Relaxed structures: amorphous Ge26Ag10Se37Te27

A learned potential made each cell by melting and quenching, and DFT then relaxed it at 0 K.

A cell of the glass, with its volume free (10 Ag, 26 Ge, 37 Se and 27 Te atoms), relaxed in r2SCAN+rVV10:
100
Lattice="14.3202 0 0 0 14.3202 0 0 0 14.3202" pbc="T T T"
Se 7.293 13.415 0.021
Te 3.413 0.538 0.452
Se 8.284 2.526 0.939
Ag 10.545 6.679 0.911
Te 11.271 0.195 1.326
Se 4.654 6.11 1.395
Ge 2.22 6.177 1.529
Ge 8.617 0.239 1.566
Ag 0.852 0.611 1.597
Te 5.96 10.156 1.638
Se 10.701 10.339 1.587
Se 14.295 3.037 2.001
Te 0.143 12.186 2.05
Te 8.064 6.361 2.099
Ge 11.81 12.227 2.479
Te 4.805 1.835 2.638
Se 2.057 4.019 2.596
Ge 8.608 3.968 2.82
Te 12.492 7.311 2.817
Ge 4.597 8.016 2.826
Te 2.05 8.48 2.827
Te 4.209 12.014 3.042
Se 10.881 3.606 3.441
Se 8.134 13.81 3.803
Ge 5.776 14.068 3.757
Se 2.145 0.256 4.368
Ag 13.484 2.528 4.358
Te 9.01 9.871 4.573
Ge 0.52 12.805 4.606
Te 14.055 5.866 4.763
Te 6.976 3.623 4.86
Ag 7.818 6.752 4.875
Ge 11.062 8.137 4.851
Se 5.397 7.911 5.007
Te 11.142 12.466 5.009
Se 13.072 14.208 5.241
Ag 4.581 10.347 5.253
Ge 10.796 4.064 5.761
Se 12.657 9.528 5.995
Se 5.602 0.319 6.108
Se 3.659 4.024 6.189
Se 10.105 6.393 6.299
Ge 3.302 14.282 6.429
Ge 14.177 7.812 6.474
Se 1.985 8.959 6.533
Ge 1.224 11.197 6.481
Te 8.834 2.459 6.561
Se 12.631 3.037 6.749
Ge 8.447 10.366 7.141
Se 3.438 11.976 7.068
Te 1.294 4.724 7.326
Te 8.081 12.879 7.747
Se 6.769 5.766 7.784
Se 6.323 9.342 7.992
Se 2.094 1.167 8.072
Ge 4.628 4.73 8.214
Te 11.062 14.007 8.222
Se 13.68 6.779 8.542
Se 10.216 9.818 8.54
Te 14.242 11.792 8.659
Ag 8.473 3.823 8.937
Te 2.771 6.381 9.047
Ge 5.536 11.475 9.309
Ge 6.892 7.458 9.491
Se 11.047 4.075 9.63
Ge 9.916 12.053 9.602
Se 12.98 0.573 9.778
Ge 2.961 0.085 10.021
Ge 13.148 8.824 10.095
Ge 2.139 12.033 10.073
Se 5.254 0.767 10.21
Ge 5.017 3.201 10.169
Se 3.579 10.182 10.216
Se 8.881 7.283 10.68
Ge 11.46 2.04 10.949
Se 7.085 3.743 11.155
Se 7.063 11.242 11.211
Te 5.014 7.41 11.294
Ag 12.879 12.789 11.428
Te 9.331 0.786 11.611
Se 0.788 9.21 11.654
Te 3.052 3.9 11.795
Ge 11.443 4.971 11.81
Se 12.75 6.967 11.873
Te 10.886 10.98 11.897
Te 1.569 0.795 12.15
Ge 7.62 6.125 12.547
Ge 6.114 9.536 12.493
Te 1.049 12.239 12.472
Se 12.818 3.159 12.577
Ag 6.789 1.439 12.897
Ag 10.695 13.381 13.23
Se 9.733 4.971 13.394
Te 4.556 2.991 13.914
Te 11.888 8.746 13.856
Se 7.769 8.795 13.997
Se 4.386 10.382 13.95
Se 0.723 6.272 14.063
Ge 0.454 8.779 14.127
Ag 8.878 11.315 14.113

A cell of the glass, with its volume free (10 Ag, 26 Ge, 37 Se and 27 Te atoms), relaxed in r2SCAN+rVV10:
100
Lattice="14.2092 0 0 0 14.2092 0 0 0 14.2092" pbc="T T T"
Te 6.297 2.609 0.139
Ge 8.715 3.721 0.148
Ag 2.786 4.765 0.117
Se 12.655 1.641 0.606
Ge 3.789 9.752 0.643
Se 5.986 8.585 0.943
Se 2.045 8.245 1.39
Ge 10.781 2.854 1.493
Ge 3.856 12.105 1.709
Se 11.19 8.68 1.974
Ge 11.848 10.969 1.982
Te 7.73 13.737 1.971
Te 0.439 4.8 2.076
Se 2.994 1.386 2.17
Ge 4.82 2.966 2.276
Ag 6.218 6.317 2.34
Se 3.911 5.146 2.417
Se 14.112 11.465 2.572
Te 11.906 4.938 2.719
Se 8.479 5.026 2.777
Te 6.246 11.611 2.94
Ge 1.234 9.56 3.174
Se 9.979 1.593 3.398
Ge 1.346 2.69 3.389
Se 10.465 11.887 3.735
Te 13.76 0.944 3.875
Se 2.993 11.017 3.906
Ge 8.222 3.102 4.119
Ag 1.61 13.325 4.094
Se 5.935 2.401 4.368
Ag 5.878 13.925 4.494
Se 14.164 8.224 4.611
Te 10.28 9.455 4.608
Te 7.378 7.976 4.656
Ag 11.948 2.953 5.035
Se 2.715 3.525 5.164
Te 5.498 6.149 5.664
Se 10.647 6.23 5.912
Se 8.315 13.589 5.893
Se 3.502 14.127 5.927
Se 14.015 4.52 6.189
Ag 11.187 12.907 6.179
Ge 1.266 6.679 6.275
Ge 6.424 9.909 6.294
Se 8.703 3.41 6.44
Ag 12.534 9.59 6.39
Se 4.04 9.099 6.502
Te 0.094 12.125 6.684
Se 11.839 1.12 7.03
Ge 2.437 1.956 7.004
Ge 6.299 12.574 7.206
Ge 8.326 1.242 7.372
Ge 12.447 5.789 7.356
Se 9.254 7.465 7.52
Ge 2.541 12.62 7.55
Te 4.685 3.196 7.975
Se 13.766 7.645 8.047
Ge 5.992 6.743 8.168
Te 10.823 10.945 8.196
Se 3.791 10.709 8.253
Ge 0.171 0.974 8.431
Se 6.968 8.907 8.495
Se 10.218 1.063 8.808
Te 6.187 0.96 8.901
Ge 13.076 11.722 8.973
Te 3.555 7.03 9.082
Se 0.334 3.319 9.409
Se 7.57 12.436 9.412
Te 11.423 4.536 9.457
Se 7.08 5.074 9.53
Ge 9.265 6.025 9.467
Se 2.577 13.907 9.621
Te 0.495 10.223 10.382
Se 13.1 13.671 10.458
Ag 13.01 6.68 10.584
Se 3.725 2.947 10.731
Te 5.64 11.459 10.844
Ge 3.527 5.332 11.014
Ge 1.044 12.693 11.121
Se 11.291 8.481 11.644
Ge 9.246 7.078 11.745
Se 7.462 8.69 11.694
Te 8.508 2.864 11.798
Ge 0.458 3.443 11.77
Te 1.138 5.978 12.104
Te 9.447 0.34 12.254
Se 3.661 9.27 12.441
Te 12.204 3.023 12.625
Se 5.154 5.58 12.793
Ge 5.557 7.906 12.928
Te 5.251 13.18 12.972
Te 2.367 2.287 13.071
Ag 13.815 10.554 13.102
Te 9.178 10.95 13.194
Te 1.4 12.638 13.623
Ge 7.761 13.115 13.673
Te 12.629 8.118 13.852
Te 11.577 12.188 13.9
Ag 11.866 5.433 13.989
Se 9.133 6.16 13.974

A cell of the glass, with its volume free (10 Ag, 26 Ge, 37 Se and 27 Te atoms), relaxed in r2SCAN+rVV10:
100
Lattice="14.3639 0 0 0 14.3639 0 0 0 14.3639" pbc="T T T"
Se 4.672 6.061 0.005
Ge 12.465 11.655 0.125
Te 1.295 2.733 0.157
Ge 4.991 0.741 0.868
Ge 6.209 7.934 0.912
Se 10.221 11.34 0.884
Te 9.328 1.237 0.99
Ge 2.458 0.611 1.061
Te 14.072 9.958 1.251
Se 12.866 13.817 1.277
Ag 2.924 4.548 1.561
Te 12.109 4.622 1.828
Se 1.616 7.082 1.816
Te 3.913 11.579 1.778
Ge 10.458 13.47 1.935
Se 7.282 4.531 2.255
Te 6.6 11.656 2.423
Ag 0.299 3.614 2.592
Se 6.088 0.695 3.005
Se 9.458 7.713 3.102
Se 1.986 14.352 3.298
Se 5.488 7.857 3.373
Te 12.415 9.881 3.648
Ge 14.046 13.481 3.56
Ag 9.635 1.683 3.748
Ge 6.046 2.992 3.674
Ge 8.737 5.555 3.834
Ag 3.296 6.435 3.867
Te 12.812 1.509 4.045
Te 3.614 3.676 4.141
Te 13.739 7.247 4.096
Se 9.592 13.293 4.093
Se 10.601 4.144 4.192
Ge 5.853 10.037 4.231
Se 1.863 10.192 4.542
Te 0.411 4.613 5.166
Ge 8.876 8.247 5.34
Ag 14.041 11.528 5.279
Se 7.682 2.571 5.457
Ge 1.723 7.922 5.469
Se 7.704 10.241 5.724
Ge 3.909 10.565 5.696
Ag 11.318 12.368 5.703
Se 7.879 6.172 5.996
Se 11.448 1.236 6.229
Te 6.946 0.347 6.529
Ge 12.707 7.267 6.507
Te 10.941 9.164 6.643
Se 0.605 1.437 6.95
Te 12.405 4.683 7.022
Se 3.567 12.527 7.006
Se 3.347 5.571 7.332
Se 4.344 8.997 7.482
Se 13.103 12.266 7.616
Ge 13.018 0.254 7.717
Ag 0.832 5.347 7.948
Te 0.287 8.26 7.886
Se 3.998 2.009 8.373
Se 7.854 1.268 8.725
Te 10.097 5.56 8.71
Ge 3.976 10.958 8.79
Se 8.04 8.683 8.916
Se 9.575 11.984 8.853
Ge 1.702 1.664 9.038
Ge 4.211 4.357 9.056
Te 6.728 4.708 9.563
Ge 9.5 14.178 9.798
Te 11.852 1.033 9.927
Ag 5.454 0.683 10.042
Ge 7.827 10.778 10.043
Se 5.812 12.088 9.955
Te 1.402 13.669 9.97
Te 0.611 3.779 10.227
Ge 2.683 7.949 10.245
Ge 6.768 7.213 10.344
Se 2.244 10.471 10.303
Te 12.06 6.214 10.515
Se 4.976 8.421 11.22
Te 12.103 9.314 11.171
Te 3.018 4.506 11.4
Te 12.458 12.014 11.934
Se 9.057 0.093 12.117
Se 8.274 6.797 12.112
Te 3.257 13.743 12.057
Ge 6.664 0.581 12.215
Ge 9.695 8.713 12.278
Se 8.325 10.671 12.389
Ag 3.565 2.083 12.512
Se 1.397 7.681 12.457
Ge 11.22 5.67 12.946
Se 9.814 3.824 13.136
Ag 13.322 8.107 13.708
Te 6.021 2.688 13.796
Se 13.379 5.288 13.833
Se 5.915 13.337 13.897
Te 4.375 9.823 14.036
Se 1.636 13.193 14.029
Ge 11.561 2.512 14.348
Ge 2.883 7.627 14.295
Se 10.554 7.64 14.279

A cell of the glass, with its volume free (10 Ag, 26 Ge, 37 Se and 27 Te atoms), relaxed in r2SCAN+rVV10:
100
Lattice="14.1696 0 0 0 14.1696 0 0 0 14.1696" pbc="T T T"
Ag 13.555 5.384 0.225
Te 2.089 5.57 0.22
Se 5.545 0.159 0.447
Se 7.509 11.24 0.476
Te 10.915 1.959 0.683
Te 3.06 2.991 1.038
Ge 7.791 13.613 0.985
Se 8.185 7.604 1.085
Te 2.907 11.877 1.277
Ge 9.013 9.779 1.649
Ge 0.809 1.808 1.652
Te 11.578 10.107 1.679
Te 11.461 12.856 1.73
Ge 1.39 9.609 1.865
Te 12.929 3.418 1.981
Ag 5.386 11.04 2.08
Te 7.461 4.088 2.282
Se 5.032 8.162 2.394
Ag 1.33 6.465 2.715
Te 9.935 5.207 2.825
Se 8.392 0.299 3.106
Se 13.089 7.574 3.448
Te 5.321 0.755 3.528
Se 0.744 0.409 3.637
Se 2.97 8.434 3.562
Se 0.374 11.068 3.59
Ge 6.135 9.536 4.04
Se 8.546 9.514 4.03
Ge 9.906 12.655 4.094
Se 4.463 4.572 4.189
Ag 10.493 7.582 4.305
Ge 5.542 12.382 4.344
Ge 2.987 0.296 4.569
Se 10.57 3.649 4.744
Ge 6.735 4.172 4.804
Te 0.77 4.67 4.836
Ge 13.692 9.315 4.93
Se 3.393 12.278 5.439
Ag 13.828 1.891 5.496
Se 11.288 0.067 5.644
Se 11.629 10.301 5.75
Se 7.607 6.143 5.841
Ge 2.994 3.937 5.926
Se 7.261 12.531 6.089
Te 7.325 2.175 6.331
Te 4.803 9.197 6.252
Ge 9.698 5.127 6.428
Se 2.787 1.594 6.597
Se 0.937 8.515 6.653
Se 11.358 6.743 6.752
Ge 12.257 12.371 6.792
Se 0.457 12.746 6.855
Ge 13.596 5.322 7.301
Ge 6.687 10.612 7.386
Se 13.006 2.938 7.694
Ag 10.64 1.685 7.936
Se 3.738 4.942 7.924
Ag 5.011 1.194 7.974
Se 8.324 8.995 8.071
Ag 6.244 3.77 8.376
Se 9.29 4.029 8.52
Ge 0.962 9.934 8.77
Ge 11.172 9.586 8.937
Se 11.517 12.088 9.005
Te 0.566 14.068 9.117
Te 8.852 14.131 9.314
Ge 2.46 3.269 9.374
Se 3.086 8.683 9.407
Se 6.345 11.6 9.531
Te 10.342 6.124 9.868
Se 13.394 8.38 9.912
Te 3.225 13.807 9.856
Se 6.467 5.947 9.959
Te 6.711 1.423 10.151
Te 0.71 5.217 10.261
Ge 7.819 9.84 10.3
Te 11.356 0.942 10.798
Ge 2.544 6.998 10.942
Ag 1.438 12.17 11.209
Se 4.134 3.361 11.282
Ge 4.633 5.699 11.526
Ge 8.36 5.676 11.485
Te 10.063 9.627 11.489
Ag 12.328 5.279 11.722
Se 6.235 9.049 11.888
Te 0.288 2.405 12.154
Te 5.541 13.27 12.232
Ge 13.674 8.688 12.281
Ge 10.96 3.233 12.487
Se 8.507 3.64 12.632
Ge 2.785 1.566 12.738
Te 11.034 13.023 12.733
Te 3.54 11.218 12.841
Te 13.637 11.219 12.87
Ge 7.381 7.312 13.023
Se 1.803 8.114 12.969
Se 8.888 0.387 13.277
Se 12.146 7.299 13.437
Se 5.482 6.005 13.722
Te 0.337 0.158 13.853

A cell of the glass, with its volume free (10 Ag, 26 Ge, 37 Se and 27 Te atoms), relaxed in r2SCAN+rVV10:
100
Lattice="14.357 0 0 0 14.357 0 0 0 14.357" pbc="T T T"
Te 7.574 12.205 0.136
Se 0.51 8.227 0.299
Ge 9.877 13.434 0.375
Ge 12.574 8.619 0.646
Ge 10.325 2.753 0.742
Ge 2.235 3.845 0.781
Ag 8.93 9.632 0.983
Te 7.293 7.101 1.117
Se 11.537 6.541 1.309
Te 7.695 2.827 1.567
Se 4.258 3.235 1.909
Se 0.168 4.364 1.909
Te 11.533 10.62 1.987
Se 5.057 10.294 2.282
Te 3.418 6.845 2.525
Ge 1.226 8.201 2.558
Te 4.69 13.528 2.601
Ge 7.804 5.157 2.741
Te 10.762 14.124 2.661
Ge 7.393 10.646 2.912
Se 1.436 10.485 3.116
Se 1.561 0.895 3.237
Ge 3.86 1.462 3.468
Ag 8.711 1.324 3.665
Ge 0.499 2.931 3.754
Se 13.97 7.217 4.022
Se 9.769 5.385 4.086
Te 7.183 13.151 4.119
Ge 3.559 10.239 4.186
Se 12.669 2.24 4.384
Se 6.212 4.907 4.546
Se 13.45 12.719 4.6
Se 11.135 8.735 5.054
Te 7.214 9.058 5.237
Se 1.643 4.229 5.415
Te 3.478 12.551 5.44
Ge 8.241 4.574 5.707
Te 3.584 8.077 5.664
Ge 13.302 0.431 5.803
Se 4.509 1.748 5.783
Ge 13.467 8.81 5.761
Te 9.631 12.412 5.892
Se 8.571 2.244 6.163
Ag 5.984 11.494 6.167
Ge 9.44 9.821 6.328
Ge 14.157 11.202 6.322
Ge 2.41 2.375 6.708
Se 11.757 4.446 6.679
Se 0.847 0.673 7.165
Ag 6.027 7.388 7.174
Se 11.599 0.376 7.493
Ge 10.604 2.53 7.545
Ag 1.904 6.159 7.481
Te 1.97 11.61 7.715
Se 8.155 5.725 7.795
Ag 2.161 8.91 7.928
Te 7.67 13.02 7.938
Se 4.426 5.517 8.017
Te 13.919 7.53 8.003
Te 10.756 6.289 8.137
Te 12.337 11.159 8.185
Se 5.599 9.828 8.503
Se 9.348 9.33 8.655
Se 2.785 2.784 9.056
Te 0.662 4.229 9.379
Ge 7.661 10.835 9.516
Se 9.873 2.766 9.721
Te 4.85 13.537 9.667
Ag 9.294 0.201 10.031
Se 6.271 2.613 10.019
Se 13.636 0.341 10.271
Ge 4.249 6.091 10.288
Ge 12.909 12.432 10.322
Se 2.768 8.074 10.473
Ge 4.521 9.743 10.623
Te 6.714 6.75 10.978
Ge 6.861 0.486 11.14
Te 10.464 12.329 11.157
Ag 11.532 1.561 11.409
Se 3.997 11.915 11.453
Se 3.478 4.301 11.676
Se 0.264 11.637 11.824
Te 13.76 3.403 11.857
Te 13.11 6.434 11.891
Ag 7.706 11.066 12.044
Se 2.563 0.63 12.339
Ge 5.846 3.336 12.285
Ge 0.42 13.979 12.269
Te 12.151 9.183 12.383
Te 5.896 8.79 12.648
Te 9.539 8.311 12.764
Se 9.776 4.192 12.989
Se 5.757 1.089 13.24
Se 9.778 1.023 13.36
Ag 7.261 5.208 13.39
Ge 10.985 6.13 13.404
Ge 1.213 2.204 13.533
Se 11.595 11.945 13.976
Te 3.26 6.05 14.204
Se 13.886 0.623 14.269

A cell of the glass, with its volume free (10 Ag, 26 Ge, 37 Se and 27 Te atoms), relaxed in r2SCAN+rVV10:
100
Lattice="14.3193 0 0 0 14.3193 0 0 0 14.3193" pbc="T T T"
Se 13.436 8.09 0.081
Se 2.182 9.808 0.246
Ge 14.2 10.488 0.182
Te 1.381 0.232 0.433
Te 13.909 4.166 0.844
Se 11.18 12.174 0.973
Ge 7.999 10.497 1.307
Ge 10.654 0.143 1.432
Se 6.313 8.751 1.463
Te 2.95 6.545 1.608
Ge 0.284 6.659 1.621
Te 4.714 2.722 1.663
Se 9.715 3.75 1.669
Ag 3.738 11.204 1.82
Te 10.381 9.42 2.096
Se 8.391 0.179 2.319
Ag 2.233 3.836 2.289
Te 13.476 11.941 2.349
Ge 11.917 3.386 2.469
Se 9.582 7.024 2.464
Se 12.25 1.039 2.909
Te 1.778 0.345 3.175
Ge 7.366 7.494 3.18
Ge 8.249 12.188 3.239
Ag 4.496 0.897 3.593
Te 5.548 12.42 3.597
Te 6.284 5.219 3.704
Se 1.77 12.147 3.761
Ge 8.507 3.655 3.898
Te 14.306 7.98 3.876
Se 3.606 9.031 3.965
Se 0.904 3.997 4.645
Ag 10.107 10.768 4.594
Ag 8.522 1.141 4.798
Te 12.383 4.401 4.823
Ge 5.424 10.164 4.985
Se 7.49 8.987 5.076
Se 9.774 5.341 5.263
Te 12.359 12.442 5.352
Ge 0.85 6.161 5.56
Ge 4.619 0.991 6.058
Se 0.269 0.975 6.177
Ge 2.853 8.944 6.247
Ge 0.703 12.327 6.185
Se 3.021 6.553 6.565
Se 10.637 9.046 6.61
Se 0.653 9.683 6.571
Se 6.877 1.141 6.944
Ge 10.183 1.673 6.958
Te 7.959 12.049 6.966
Te 8.714 3.96 7.18
Se 4.656 10.142 7.25
Se 3.636 2.87 7.333
Se 13.582 6.184 7.334
Se 3.494 13.561 7.379
Ge 2.125 1.148 7.722
Ge 9.054 9.981 8.076
Ge 13.374 0.727 8.235
Ag 12.72 8.752 8.174
Te 12.309 12.656 8.218
Se 12.023 2.658 8.36
Ge 0.424 4.244 8.498
Ge 7.472 13.939 8.74
Se 7.391 8.447 9.015
Te 10.439 6.237 9.138
Te 9.56 0.925 9.485
Te 2.446 6.014 9.503
Se 1.236 11.163 9.488
Se 0.891 1.163 9.738
Se 6.629 3.976 10.026
Ag 5.141 6.091 10.086
Se 10.149 10.4 10.142
Se 2.433 9.219 10.187
Se 5.669 13.852 10.323
Ge 9.282 8.206 10.472
Se 13.625 4.296 10.796
Se 13.258 8.403 10.751
Ge 12.329 6.268 10.947
Te 4.628 10.327 11.04
Ag 8.876 4.69 11.088
Te 1.14 12.451 11.702
Se 3.68 2.194 12.053
Ge 5.773 3.358 12.117
Te 1.723 5.453 12.22
Te 5.522 7.906 12.167
Ge 12.981 11.533 12.331
Te 12.963 14.309 12.349
Ag 1.055 8.223 12.414
Ge 6.804 14.168 12.412
Te 9.019 12.883 12.849
Te 10.757 5.485 12.972
Te 9.399 7.901 13.054
Se 7.424 2.024 13.171
Se 7.685 10.672 13.223
Ag 3.481 11.645 13.222
Te 10.766 1.352 13.426
Ge 3.82 6.319 13.46
Se 5.958 5.186 13.684
Se 5.204 13.423 14.07
Ge 3.805 1.126 14.2
